Relaxed structures from a DFT study of Be on Nb's site at the top of the slip by 1/2[1-11] on (110) in Nb (Im-3m)

They can include metastable forms and reference structures, such as a clean host or a free molecule. Learned potentials proposed many of the starting structures, and made any amorphous part.

A guest at one site (BeNb107), relaxed in r2SCAN with the slip held:
108
Lattice="7.6295 -5.3949 0 1.9074 10.7897 0 -1.4305 0 21.1812" pbc="T T T"
Nb 5.721 -4.044 1.082
Nb 1.917 -1.354 1.082
Nb 4.773 -1.354 1.088
Nb 7.627 -1.352 1.093
Nb 0.962 1.344 1.072
Nb 3.82 1.343 1.09
Nb 6.673 1.351 1.108
Nb 2.855 4.048 1.104
Nb 8.583 4.047 1.082
Nb 5.712 4.057 1.101
Nb 1.904 6.743 1.104
Nb 4.765 6.748 1.1
Nb 3.82 -2.701 3.436
Nb 0.008 -0.003 3.414
Nb 2.865 -0.002 3.445
Nb 1.923 2.707 3.421
Nb 4.762 2.702 3.447
Nb 7.605 2.692 3.424
Nb 0.946 5.398 3.45
Nb 6.679 5.395 3.449
Nb 6.706 -2.719 3.454
Nb 5.728 -0.024 3.46
Nb 3.802 5.421 3.462
Nb 2.841 8.108 3.456
Nb 0.996 1.33 5.747
Nb 8.548 4.058 5.741
Nb 5.762 -4.047 5.771
Nb 1.883 -1.357 5.773
Nb 4.801 -1.367 5.789
Nb 7.658 -1.362 5.777
Nb 3.837 1.341 5.768
Nb 6.67 1.347 5.78
Nb 2.853 4.058 5.777
Nb 5.691 4.057 5.771
Nb 1.872 6.761 5.78
Nb 4.743 6.758 5.798
Be -0.001 -0.022 7.878
Nb 2.815 -0.034 8.049
Nb 6.724 5.422 8.045
Nb 6.8 -2.879 8.114
Nb 3.826 -2.701 8.079
Nb 5.75 -0.074 8.139
Nb 1.936 2.675 8.114
Nb 4.76 2.707 8.106
Nb 7.601 2.729 8.111
Nb 0.946 5.401 8.149
Nb 3.772 5.485 8.138
Nb 2.756 8.265 8.109
Nb 1.352 0.035 10.39
Nb 8.177 5.369 10.393
Nb 5.253 -2.673 10.532
Nb 5.305 5.38 10.548
Nb 4.282 8.081 10.527
Nb 4.236 0.017 10.552
Nb 7.127 0.031 10.634
Nb 3.337 2.702 10.618
Nb 6.203 2.688 10.612
Nb 0.458 2.781 10.616
Nb 2.415 5.351 10.635
Nb 1.446 8 10.608
Nb 3.322 -1.348 12.888
Nb 6.171 -1.34 12.928
Nb -0.495 1.338 12.854
Nb 2.365 1.335 12.9
Nb 5.232 1.356 12.948
Nb 1.426 4.038 12.941
Nb 4.313 4.041 12.944
Nb 7.171 4.057 12.895
Nb 0.486 6.748 12.942
Nb 3.364 6.738 12.926
Nb 6.21 6.749 12.888
Nb 2.397 9.447 12.851
Nb 5.241 -2.697 15.215
Nb 1.419 0.006 15.205
Nb 4.274 0.009 15.233
Nb 0.472 2.699 15.234
Nb 5.263 5.389 15.232
Nb 8.117 5.391 15.201
Nb 1.438 8.088 15.232
Nb 4.289 8.094 15.215
Nb 7.143 0.002 15.263
Nb 3.339 2.698 15.267
Nb 6.204 2.699 15.261
Nb 2.392 5.388 15.263
Nb 3.334 -1.345 17.569
Nb 6.189 -1.34 17.59
Nb -0.476 1.35 17.567
Nb 2.377 1.356 17.587
Nb 5.242 1.354 17.61
Nb 1.421 4.048 17.601
Nb 4.293 4.045 17.611
Nb 7.162 4.038 17.586
Nb 0.481 6.74 17.603
Nb 3.343 6.738 17.592
Nb 6.206 6.739 17.57
Nb 2.391 9.435 17.564
Nb 5.247 -2.702 19.911
Nb 1.432 -0.001 19.91
Nb 4.284 -0.003 19.938
Nb 7.144 0.003 19.943
Nb 0.473 2.7 19.928
Nb 3.331 2.7 19.945
Nb 6.197 2.699 19.945
Nb 2.384 5.402 19.95
Nb 5.252 5.394 19.929
Nb 8.113 5.39 19.907
Nb 1.435 8.093 19.926
Nb 4.297 8.09 19.92

A guest at one site (BeNb107), relaxed in r2SCAN with the slip held:
108
Lattice="7.6295 -5.3949 0 1.9074 10.7897 0 -1.4305 0 21.1812" pbc="T T T"
Nb 5.737 -4.057 1.113
Nb 4.768 -1.35 1.078
Nb 7.639 -1.356 1.106
Nb 1.9 -1.341 1.112
Nb 0.957 1.348 1.101
Nb 6.671 1.347 1.095
Nb 3.8 1.359 1.11
Nb 5.719 4.047 1.092
Nb 8.582 4.041 1.081
Nb 2.86 4.051 1.078
Nb 1.907 6.743 1.085
Nb 4.773 6.748 1.096
Nb 6.691 -2.712 3.45
Nb 4.768 2.701 3.437
Nb 7.645 2.715 3.435
Nb 0.952 5.39 3.43
Nb 3.8 5.378 3.433
Nb 6.678 5.393 3.438
Nb 2.863 8.097 3.433
Nb 3.815 -2.699 3.456
Nb 0.015 0.019 3.461
Nb 2.845 0.015 3.452
Nb 5.722 0 3.454
Nb 1.891 2.678 3.457
Nb 5.759 -4.046 5.747
Nb 7.635 -1.398 5.737
Nb 1.897 -1.301 5.738
Nb 4.768 -1.348 5.741
Be 0.961 1.358 5.737
Nb 3.779 1.351 5.741
Nb 6.689 1.352 5.738
Nb 2.834 4.01 5.749
Nb 5.722 4.047 5.742
Nb 8.607 4.076 5.75
Nb 1.908 6.74 5.737
Nb 4.755 6.738 5.739
Nb 3.812 -2.689 8.048
Nb 0.023 -0.01 8.035
Nb 5.727 -0.003 8.045
Nb 1.886 2.703 8.045
Nb 6.691 -2.707 8.062
Nb 2.844 0.008 8.057
Nb 4.769 2.695 8.076
Nb 7.646 2.708 8.07
Nb 0.951 5.391 8.081
Nb 3.798 5.385 8.072
Nb 6.674 5.4 8.077
Nb 2.864 8.093 8.078
Nb 1.42 -0.011 10.547
Nb 5.244 -2.697 10.57
Nb 4.289 0.004 10.564
Nb 7.14 0.013 10.572
Nb 0.479 2.709 10.552
Nb 3.335 2.696 10.576
Nb 6.196 2.704 10.576
Nb 2.386 5.387 10.584
Nb 5.256 5.389 10.576
Nb 8.114 5.4 10.572
Nb 1.43 8.09 10.582
Nb 4.301 8.079 10.57
Nb 3.337 -1.347 12.918
Nb 6.195 -1.344 12.921
Nb 2.377 1.346 12.921
Nb 5.236 1.35 12.921
Nb -0.475 1.351 12.92
Nb 1.429 4.045 12.917
Nb 7.157 4.042 12.925
Nb 4.293 4.051 12.929
Nb 0.476 6.739 12.922
Nb 3.343 6.744 12.923
Nb 6.208 6.745 12.924
Nb 2.386 9.437 12.921
Nb 5.246 -2.696 15.243
Nb 1.432 -0.004 15.242
Nb 4.285 0 15.243
Nb 7.146 0.005 15.239
Nb 0.475 2.7 15.243
Nb 3.336 2.701 15.244
Nb 6.197 2.699 15.246
Nb 2.385 5.396 15.243
Nb 5.25 5.394 15.248
Nb 8.112 5.393 15.246
Nb 1.432 8.087 15.245
Nb 4.296 8.09 15.244
Nb 3.339 -1.348 17.599
Nb 6.197 -1.349 17.588
Nb -0.478 1.346 17.596
Nb 5.239 1.346 17.596
Nb 2.378 1.353 17.589
Nb 4.29 4.049 17.594
Nb 7.155 4.041 17.596
Nb 1.428 4.052 17.589
Nb 0.476 6.742 17.589
Nb 3.344 6.747 17.599
Nb 6.205 6.742 17.595
Nb 2.388 9.437 17.595
Nb 5.247 -2.699 19.943
Nb 1.433 0 19.942
Nb 4.29 0.002 19.935
Nb 7.147 -0.001 19.933
Nb 0.479 2.701 19.928
Nb 3.335 2.7 19.935
Nb 6.197 2.697 19.936
Nb 2.384 5.397 19.935
Nb 5.248 5.396 19.938
Nb 8.107 5.389 19.933
Nb 1.43 8.091 19.938
Nb 4.294 8.091 19.939

A guest at one site (BeNb107), relaxed in r2SCAN with the slip held:
108
Lattice="7.6295 -5.3949 0 1.9074 10.7897 0 -1.4305 0 21.1812" pbc="T T T"
Nb 5.74 -4.056 1.105
Nb 7.63 -1.351 1.094
Nb 1.895 -1.345 1.106
Nb 4.773 -1.349 1.118
Nb 0.941 1.321 1.132
Nb 3.814 1.345 1.097
Nb 6.685 1.369 1.092
Nb 2.846 4.03 1.092
Nb 5.72 4.051 1.097
Nb 8.596 4.072 1.128
Nb 1.905 6.748 1.095
Nb 4.769 6.744 1.117
Nb 3.816 -2.699 3.416
Nb 6.699 -2.745 3.418
Be -0.005 -0.005 3.418
Nb 2.812 0 3.417
Nb 5.728 0.003 3.422
Nb 1.899 2.683 3.424
Nb 4.768 2.697 3.427
Nb 7.639 2.716 3.424
Nb 0.953 5.396 3.424
Nb 3.808 5.393 3.419
Nb 6.724 5.394 3.42
Nb 2.842 8.141 3.417
Nb 5.738 -4.053 5.705
Nb 4.777 -1.351 5.698
Nb 7.635 -1.355 5.728
Nb 1.892 -1.342 5.709
Nb 0.943 1.323 5.691
Nb 3.814 1.344 5.728
Nb 6.688 1.365 5.731
Nb 2.847 4.03 5.733
Nb 5.722 4.049 5.727
Nb 8.595 4.073 5.694
Nb 4.761 6.744 5.697
Nb 1.902 6.752 5.728
Nb 6.685 5.401 8.048
Nb 3.814 -2.697 8.068
Nb 6.691 -2.705 8.056
Nb 0.001 -0.002 8.059
Nb 2.853 -0.005 8.05
Nb 5.724 -0.009 8.068
Nb 1.915 2.694 8.087
Nb 4.769 2.699 8.076
Nb 7.622 2.703 8.085
Nb 0.953 5.396 8.08
Nb 3.814 5.404 8.067
Nb 2.842 8.096 8.055
Nb 5.244 -2.696 10.568
Nb 1.426 0.003 10.574
Nb 4.285 0.002 10.569
Nb 7.148 -0.001 10.582
Nb 0.472 2.701 10.578
Nb 3.339 2.7 10.583
Nb 6.2 2.692 10.581
Nb 2.389 5.394 10.58
Nb 5.252 5.391 10.569
Nb 8.107 5.394 10.573
Nb 1.436 8.091 10.579
Nb 4.293 8.092 10.563
Nb 3.336 -1.349 12.927
Nb 6.193 -1.347 12.928
Nb -0.481 1.35 12.928
Nb 2.382 1.348 12.926
Nb 5.244 1.349 12.929
Nb 1.43 4.045 12.931
Nb 4.292 4.049 12.929
Nb 7.156 4.046 12.93
Nb 0.48 6.741 12.931
Nb 3.343 6.744 12.926
Nb 6.198 6.744 12.927
Nb 2.389 9.439 12.925
Nb 5.243 -2.696 15.248
Nb 1.427 0.003 15.247
Nb 0.475 2.702 15.249
Nb 3.338 2.698 15.249
Nb 8.107 5.394 15.25
Nb 1.432 8.09 15.249
Nb 4.286 0 15.253
Nb 7.151 0.001 15.251
Nb 6.202 2.695 15.253
Nb 2.388 5.394 15.256
Nb 5.251 5.393 15.25
Nb 4.292 8.091 15.253
Nb 3.337 -1.347 17.601
Nb 6.195 -1.349 17.605
Nb 2.383 1.346 17.602
Nb -0.475 1.351 17.594
Nb 5.246 1.352 17.605
Nb 1.429 4.043 17.606
Nb 4.293 4.05 17.605
Nb 7.154 4.046 17.6
Nb 0.479 6.743 17.605
Nb 3.338 6.741 17.602
Nb 6.198 6.747 17.607
Nb 2.387 9.437 17.608
Nb 4.287 -0.002 19.949
Nb 7.148 0.002 19.938
Nb 0.478 2.695 19.93
Nb 3.335 2.698 19.936
Nb 6.195 2.701 19.929
Nb 2.385 5.398 19.948
Nb 8.11 5.394 19.948
Nb 4.294 8.09 19.931
Nb 5.261 -2.706 19.957
Nb 1.419 0.006 19.957
Nb 5.26 5.388 19.958
Nb 1.419 8.099 19.957

A guest at one site (BeNb107), relaxed in r2SCAN with the slip held:
108
Lattice="7.6295 -5.3949 0 1.9074 10.7897 0 -1.4305 0 21.1812" pbc="T T T"
Nb 5.77 -4.043 1.08
Nb 7.645 -1.392 1.075
Nb 1.889 -1.306 1.079
Nb 4.767 -1.347 1.082
Nb 3.767 1.349 1.076
Be 0.955 1.351 1.093
Nb 6.683 1.357 1.082
Nb 2.845 4.024 1.082
Nb 5.723 4.046 1.078
Nb 8.599 4.066 1.08
Nb 1.907 6.741 1.077
Nb 4.762 6.735 1.08
Nb 3.812 -2.698 3.384
Nb 6.685 -2.705 3.392
Nb 0.013 0.024 3.372
Nb 2.846 0.012 3.392
Nb 5.722 0.001 3.384
Nb 1.893 2.674 3.377
Nb 4.77 2.695 3.407
Nb 7.646 2.713 3.411
Nb 0.952 5.39 3.408
Nb 3.803 5.376 3.409
Nb 6.679 5.396 3.407
Nb 2.864 8.095 3.408
Nb 5.732 -4.054 5.709
Nb 7.636 -1.357 5.71
Nb 1.899 -1.341 5.712
Nb 4.767 -1.349 5.732
Nb 6.675 1.346 5.719
Nb 0.95 1.35 5.713
Nb 3.805 1.359 5.707
Nb 2.863 4.048 5.735
Nb 5.724 4.046 5.73
Nb 8.584 4.045 5.736
Nb 1.908 6.742 5.728
Nb 4.771 6.744 5.719
Nb 3.816 -2.694 8.076
Nb 6.679 -2.701 8.069
Nb 0.002 -0.007 8.077
Nb 2.862 0.004 8.066
Nb 5.719 -0.006 8.076
Nb 1.907 2.705 8.076
Nb 4.768 2.697 8.075
Nb 7.628 2.698 8.075
Nb 0.947 5.399 8.072
Nb 3.815 5.396 8.075
Nb 6.677 5.392 8.075
Nb 2.866 8.09 8.073
Nb 5.246 -2.694 10.581
Nb 1.433 -0.003 10.581
Nb 4.286 -0.001 10.582
Nb 7.149 0.004 10.58
Nb 0.473 2.699 10.583
Nb 3.338 2.696 10.582
Nb 6.198 2.7 10.584
Nb 2.386 5.393 10.581
Nb 5.249 5.394 10.583
Nb 8.109 5.396 10.587
Nb 1.431 8.091 10.581
Nb 4.294 8.088 10.581
Nb 3.337 -1.349 12.938
Nb 6.198 -1.348 12.933
Nb -0.476 1.349 12.938
Nb 5.239 1.347 12.936
Nb 2.38 1.35 12.932
Nb 1.431 4.049 12.931
Nb 4.292 4.047 12.932
Nb 7.155 4.044 12.936
Nb 0.476 6.741 12.93
Nb 3.343 6.745 12.936
Nb 6.204 6.744 12.935
Nb 2.384 9.439 12.933
Nb 5.246 -2.697 15.266
Nb 1.431 -0.003 15.264
Nb 4.291 0.002 15.256
Nb 7.148 0.001 15.258
Nb 0.48 2.702 15.253
Nb 3.337 2.7 15.259
Nb 6.198 2.699 15.258
Nb 2.383 5.394 15.257
Nb 5.247 5.398 15.26
Nb 8.107 5.39 15.259
Nb 1.431 8.088 15.259
Nb 4.293 8.09 15.258
Nb 6.211 -1.355 17.625
Nb 3.341 -1.349 17.596
Nb -0.471 1.346 17.616
Nb 5.237 1.349 17.611
Nb 2.369 1.356 17.626
Nb 1.429 4.047 17.593
Nb 4.288 4.048 17.601
Nb 7.151 4.043 17.596
Nb 0.473 6.743 17.599
Nb 3.341 6.748 17.61
Nb 6.216 6.736 17.625
Nb 2.376 9.447 17.624
Nb 7.15 -0.001 19.938
Nb 3.335 2.697 19.94
Nb 6.209 2.718 19.938
Nb 2.37 5.378 19.936
Nb 5.247 5.398 19.94
Nb 1.43 8.095 19.937
Nb 5.259 -2.706 19.956
Nb 1.421 0.005 19.96
Nb 4.293 0.003 19.968
Nb 0.461 2.669 19.98
Nb 8.125 5.419 19.977
Nb 4.291 8.09 19.968

A guest at one site (BeNb107), relaxed in r2SCAN with the slip held:
108
Lattice="7.6295 -5.3949 0 1.9074 10.7897 0 -1.4305 0 21.1812" pbc="T T T"
Nb 5.721 -4.045 1.042
Nb 1.922 -1.325 1.029
Nb 4.755 -1.34 1.046
Nb 7.63 -1.349 1.039
Nb 0.969 1.341 1.043
Nb 3.803 1.324 1.032
Nb 6.676 1.346 1.066
Nb 2.86 4.044 1.066
Nb 5.709 4.026 1.069
Nb 8.582 4.048 1.066
Nb 4.768 6.746 1.068
Nb 1.92 6.761 1.069
Nb 3.802 -2.69 3.392
Nb 6.675 -2.698 3.417
Nb 0.012 -0.006 3.391
Nb 2.86 0 3.398
Nb 5.71 0.006 3.389
Nb 1.917 2.69 3.39
Nb 4.771 2.697 3.418
Nb 7.632 2.697 3.415
Nb 0.951 5.392 3.403
Nb 3.815 5.396 3.413
Nb 6.679 5.397 3.405
Nb 2.861 8.094 3.42
Nb 5.722 -4.048 5.732
Nb 4.768 -1.351 5.72
Nb 1.907 -1.349 5.733
Nb 7.628 -1.348 5.727
Nb 3.814 1.349 5.73
Nb 6.675 1.346 5.728
Nb 0.952 1.351 5.721
Nb 2.86 4.047 5.727
Nb 5.722 4.045 5.728
Nb 8.585 4.048 5.731
Nb 1.909 6.745 5.73
Nb 4.772 6.744 5.73
Nb 3.816 -2.698 8.084
Nb 6.675 -2.698 8.078
Nb 0.005 -0.002 8.083
Nb 2.862 0.003 8.081
Nb 5.718 0.003 8.079
Nb 1.904 2.701 8.08
Nb 4.767 2.698 8.079
Nb 7.629 2.696 8.084
Nb 0.95 5.393 8.078
Nb 3.817 5.393 8.084
Nb 6.681 5.396 8.082
Nb 2.862 8.089 8.084
Nb 5.247 -2.697 10.593
Nb 1.43 -0.003 10.59
Nb 4.286 0.002 10.587
Nb 7.148 -0.001 10.588
Nb 0.476 2.698 10.587
Nb 3.337 2.701 10.587
Nb 6.199 2.698 10.587
Nb 2.382 5.397 10.587
Nb 5.249 5.396 10.593
Nb 8.111 5.392 10.592
Nb 1.432 8.092 10.592
Nb 4.295 8.089 10.591
Nb 3.34 -1.351 12.949
Nb 6.199 -1.346 12.939
Nb 2.385 1.349 12.938
Nb 5.244 1.347 12.939
Nb 1.427 4.046 12.941
Nb 4.29 4.044 12.94
Nb 7.153 4.049 12.943
Nb 0.477 6.745 12.942
Nb 3.339 6.743 12.944
Nb 6.2 6.743 12.943
Nb 2.385 9.44 12.94
Nb -0.476 1.351 12.951
Nb 5.246 -2.697 15.254
Nb 1.432 0 15.273
Nb 4.279 0.006 15.28
Nb 7.15 -0.003 15.266
Nb 0.489 2.69 15.279
Nb 3.338 2.696 15.251
Nb 6.197 2.698 15.256
Nb 2.384 5.394 15.258
Nb 5.248 5.398 15.267
Nb 8.119 5.389 15.281
Nb 1.428 8.093 15.253
Nb 4.282 8.1 15.281
Nb 3.323 -1.341 17.627
Nb 6.2 -1.35 17.629
Nb -0.463 1.34 17.625
Nb 2.37 1.325 17.642
Nb 5.247 1.347 17.605
Nb 1.431 4.043 17.603
Nb 4.279 4.028 17.602
Nb 7.152 4.049 17.605
Nb 3.339 6.745 17.605
Nb 6.199 6.744 17.632
Nb 0.49 6.763 17.602
Nb 2.396 9.465 17.639
Nb 5.245 -2.697 19.926
Be 1.431 0 19.926
Nb 4.247 0 19.922
Nb 7.159 0.005 19.924
Nb 0.499 2.658 19.926
Nb 3.326 2.676 19.926
Nb 6.199 2.697 19.926
Nb 2.384 5.395 19.926
Nb 5.239 5.39 19.928
Nb 8.15 5.395 19.93
Nb 1.443 8.113 19.926
Nb 4.27 8.131 19.926
